Relaxed point defects in BaRu3O9 (P21/m)

Each is one defect in a periodic cell, named by the atoms that it adds and removes. Nearby atoms may have rearranged, and its site needn't be the most stable one. Unless it was free, the lattice is the bulk crystal's, which may come from another functional.

One O vacancy (Ba8O71Ru24), relaxed in r2SCAN:
103
Lattice="5.6741 -7.5349 -0.0042 11.3482 0 -0.0084 21.5924 0 15.5924" pbc="T T T"
Ru 5.684 -7.532 -0.003
Ru 5.684 -3.77 -0.003
O 5.787 -5.651 0.268
O 11.456 -5.651 0.262
O 7.254 -3.563 0.981
O 12.926 -3.562 0.976
O 1.58 -0.205 0.985
O 7.252 -0.205 0.98
O 10.267 -3.659 1.628
O 15.944 -3.665 1.627
O 4.593 -0.109 1.632
O 10.27 -0.102 1.631
O 8.372 -5.651 2.215
O 14.042 -5.651 2.198
Ru 8.49 -3.737 2.37
Ru 14.165 -3.743 2.362
Ru 8.491 -0.024 2.366
Ru 14.164 -0.03 2.365
O 14.305 -1.887 2.547
O 8.631 -1.88 2.551
Ba 11.226 -5.651 3.117
Ba 16.919 -5.651 3.139
O 12.713 -3.664 3.712
O 18.393 -3.642 3.703
O 7.039 -0.104 3.716
O 12.719 -0.125 3.708
O 15.047 -7.274 4.09
O 20.724 -7.287 4.091
O 9.375 -4.015 4.1
O 15.047 -4.028 4.09
Ba 10.862 -1.878 4.219
Ba 16.536 -1.889 4.215
Ru 13.619 -7.51 5.438
Ru 19.289 -7.509 5.437
O 18.906 -5.651 5.403
Ru 13.619 -3.793 5.438
Ru 19.289 -3.794 5.437
O 13.934 -1.89 5.421
O 19.608 -1.878 5.417
O 13.324 -5.651 5.506
O 17.537 -3.525 6.227
O 11.88 -3.418 6.207
O 17.554 -0.349 6.203
O 11.863 -0.243 6.232
O 26.297 -7.385 6.816
O 20.557 -7.327 6.776
O 20.557 -3.975 6.776
O 14.948 -3.918 6.825
O 22.523 -5.651 7.58
Ru 22.159 -7.434 7.753
Ru 22.159 -3.869 7.753
Ru 16.429 -3.482 7.821
Ru 22.103 -0.285 7.817
O 21.727 -1.99 8.043
O 16.053 -1.777 8.048
O 23.728 -3.661 8.762
O 18 -3.649 8.751
O 12.326 -0.118 8.755
O 18.054 -0.106 8.766
O 21.016 -7.169 9.351
O 26.761 -7.226 9.354
O 21.016 -4.133 9.351
O 26.761 -4.077 9.354
Ru 19.332 -3.767 10.134
Ru 24.993 -3.731 10.122
O 19.595 -1.885 10.056
O 25.269 -1.882 10.052
Ru 19.318 -0.036 10.126
Ru 25.006 0 10.13
O 18.949 -5.651 10.22
O 24.761 -5.651 10.213
Ba 22.087 -5.651 11.366
Ba 27.728 -5.651 11.377
O 23.568 -3.514 11.482
O 29.243 -3.515 11.483
O 17.894 -0.253 11.486
O 23.569 -0.253 11.487
O 31.585 -7.453 11.846
O 25.909 -7.472 11.855
O 20.237 -3.85 11.855
O 25.909 -3.83 11.855
Ba 21.734 -1.885 12.492
Ba 27.408 -1.882 12.488
O 24.36 -5.651 13.006
O 30.025 -5.651 13.013
Ru 24.47 -7.508 13.205
Ru 30.135 -7.507 13.2
Ru 24.47 -3.794 13.205
Ru 30.135 -3.795 13.2
O 24.564 -1.883 13.381
O 30.238 -1.884 13.377
O 28.361 -7.407 13.948
O 34.038 -7.403 13.942
O 28.361 -3.895 13.948
O 22.689 -3.9 13.95
O 31.383 -7.336 14.587
O 37.057 -7.332 14.586
O 25.708 -3.97 14.594
O 31.383 -3.967 14.587
O 27.176 -1.884 15.321
O 32.85 -1.883 15.317
Ru 32.949 -3.768 15.579
Ru 27.275 0.001 15.583
